Relaxed crystal structures

As3S6Br (P1), relaxed in r2SCAN+D4:
{"group": "P1", "cell": {"a": 6.696, "b": 7.51, "c": 7.283, "alpha": 96.26, "beta": 54.37, "gamma": 79.47}, "sites": [["As", "1a", 0.284, 0.382, 0.492], ["As", "1a", 0.3681, 0.7697, 0.7704], ["As", "1a", 0.7484, 0.2505, 0.6183], ["S", "1a", 0.6981, 0.4567, 0.2243], ["S", "1a", 0.6333, 0.7305, 0.3698], ["S", "1a", 0.0835, 0.6622, 0.7609], ["S", "1a", 0.571, 0.5503, 0.8434], ["S", "1a", 0.4295, 0.1827, 0.6224], ["S", "1a", 0.9613, 0.2822, 0.2313], ["Br", "1a", 0.5678, 0.0871, 0.0263]]}

As3S6I (P-1), relaxed in r2SCAN+D4:
{"group": "P-1", "cell": {"a": 14.354, "b": 6.864, "c": 6.542, "alpha": 108.3, "beta": 71.89, "gamma": 96.89}, "sites": [["As", "2i", 0.1025, 0.7343, 0.7588], ["As", "2i", 0.1335, 0.9832, 0.3088], ["As", "2i", 0.3273, 0.5856, 0.8523], ["S", "2i", 0.2223, -0.004, 0.7704], ["S", "2i", 0.1814, 0.1937, 0.0848], ["S", "2i", 0.0257, 0.8041, 0.1281], ["S", "2i", 0.2523, 0.7632, 0.219], ["S", "2i", 0.2075, 0.4848, 0.6777], ["S", "2i", 0.4063, 0.8403, 0.7103], ["I", "2i", 0.5678, 0.7447, 0.6983]]}

As3S6I (P-1), relaxed in r2SCAN+rVV10:
{"group": "P-1", "cell": {"a": 14.217, "b": 6.822, "c": 6.497, "alpha": 108.28, "beta": 72.25, "gamma": 96.88}, "sites": [["As", "2i", 0.1011, 0.7349, 0.7572], ["As", "2i", 0.1346, 0.984, 0.3102], ["As", "2i", 0.3284, 0.5831, 0.85], ["S", "2i", 0.2234, 0.9962, 0.7688], ["S", "2i", 0.1833, 0.1959, 0.0848], ["S", "2i", 0.0249, 0.8049, 0.1288], ["S", "2i", 0.2536, 0.7605, 0.2195], ["S", "2i", 0.2063, 0.4825, 0.6757], ["S", "2i", 0.4072, 0.8412, 0.7098], ["I", "2i", 0.5699, 0.7427, 0.7003]]}

As3SeS5I (P-1), relaxed in r2SCAN+D4:
{"group": "P-1", "cell": {"a": 14.398, "b": 7.041, "c": 6.591, "alpha": 109.43, "beta": 70.23, "gamma": 98.87}, "sites": [["As", "2i", 0.1021, 0.7276, 0.7473], ["As", "2i", 0.1309, 0.9791, 0.3031], ["As", "2i", 0.3249, 0.5892, 0.8406], ["Se", "2i", 0.2324, 0.0026, 0.745], ["S", "2i", 0.1879, 0.1956, 0.0955], ["S", "2i", 0.0233, 0.807, 0.119], ["S", "2i", 0.2464, 0.7606, 0.2116], ["S", "2i", 0.2052, 0.4867, 0.6683], ["S", "2i", 0.4073, 0.8417, 0.7029], ["I", "2i", 0.567, 0.7445, 0.7047]]}

As3S6I (P1), relaxed in r2SCAN+D4:
{"group": "P1", "cell": {"a": 7.387, "b": 6.698, "c": 8.629, "alpha": 86.24, "beta": 48.95, "gamma": 67.25}, "sites": [["As", "1a", 0.288, 0.384, 0.492], ["As", "1a", 0.2652, 0.8216, 0.742], ["As", "1a", 0.8907, 0.2652, 0.4576], ["S", "1a", 0.3496, 0.6514, 0.3153], ["S", "1a", 0.5212, 0.7604, 0.3793], ["S", "1a", 0.0482, 0.6205, 0.8078], ["S", "1a", 0.6006, 0.5882, 0.7207], ["S", "1a", 0.6804, 0.1546, 0.3992], ["S", "1a", 1.1169, 0.4108, 0.1822], ["I", "1a", 0.5468, 0.0694, -0.0301]]}

As3SeS5I (P1), relaxed in r2SCAN+D4:
{"group": "P1", "cell": {"a": 7.355, "b": 6.895, "c": 8.541, "alpha": 87.75, "beta": 50.15, "gamma": 67.1}, "sites": [["As", "1a", 0.288, 0.384, 0.492], ["As", "1a", 0.2681, 0.8043, 0.763], ["As", "1a", 0.8966, 0.2505, 0.4554], ["S", "1a", 0.3529, 0.6326, 0.3112], ["Se", "1a", 0.5264, 0.7654, 0.3828], ["S", "1a", 0.0513, 0.6198, 0.8101], ["S", "1a", 0.6076, 0.5602, 0.7322], ["S", "1a", 0.6753, 0.1479, 0.4046], ["S", "1a", 0.1047, 0.3914, 0.1819], ["I", "1a", 0.5445, 0.0593, 0.971]]}

As3OS5I (P-1), relaxed in r2SCAN+D4:
{"group": "P-1", "cell": {"a": 14.461, "b": 6.942, "c": 6.436, "alpha": 111.63, "beta": 67.92, "gamma": 99.47}, "sites": [["As", "2i", 0.104, 0.7332, 0.7274], ["As", "2i", 0.1434, 0.9803, 0.2791], ["As", "2i", 0.3156, 0.622, 0.8537], ["S", "2i", 0.2272, 0.9976, 0.7273], ["S", "2i", 0.189, 0.2007, 0.0644], ["S", "2i", 0.0253, 0.8111, 0.1207], ["O", "2i", 0.2383, 0.7943, 0.1354], ["S", "2i", 0.2107, 0.4903, 0.6337], ["S", "2i", 0.4097, 0.8511, 0.6778], ["I", "2i", 0.5634, 0.7632, 0.6976]]}

As3SeS5I (P-1), relaxed in r2SCAN+D4:
{"group": "P-1", "cell": {"a": 13.445, "b": 7.817, "c": 7.032, "alpha": 115.71, "beta": 62.09, "gamma": 114.12}, "sites": [["As", "2i", 0.0952, 0.7342, 0.6852], ["As", "2i", 0.1224, 0.9282, 0.2364], ["As", "2i", 0.2942, 0.5363, 0.7479], ["S", "2i", 0.257, 0.9919, 0.6814], ["Se", "2i", 0.2349, 0.1723, 0.0333], ["S", "2i", -0.0031, 0.7828, 0.0545], ["S", "2i", 0.217, 0.705, 0.123], ["S", "2i", 0.1854, 0.4948, 0.5561], ["S", "2i", 0.4479, 0.7705, 0.6231], ["I", "2i", 0.5633, 0.7726, 0.8095]]}

As3S6I (P-1), relaxed in r2SCAN+D4:
{"group": "P-1", "cell": {"a": 13.367, "b": 7.776, "c": 6.994, "alpha": 114.84, "beta": 62.25, "gamma": 113.6}, "sites": [["As", "2i", 0.0944, 0.7418, 0.6914], ["As", "2i", 0.1237, 0.9323, 0.2352], ["As", "2i", 0.2934, 0.5371, 0.75], ["S", "2i", 0.2575, 0.9978, 0.7033], ["S", "2i", 0.2263, 0.1559, 0.0335], ["S", "2i", -0.005, 0.7818, 0.0596], ["S", "2i", 0.2185, 0.7072, 0.1223], ["S", "2i", 0.1886, 0.5051, 0.5536], ["S", "2i", 0.4505, 0.769, 0.6205], ["I", "2i", 0.5654, 0.7703, 0.806]]}
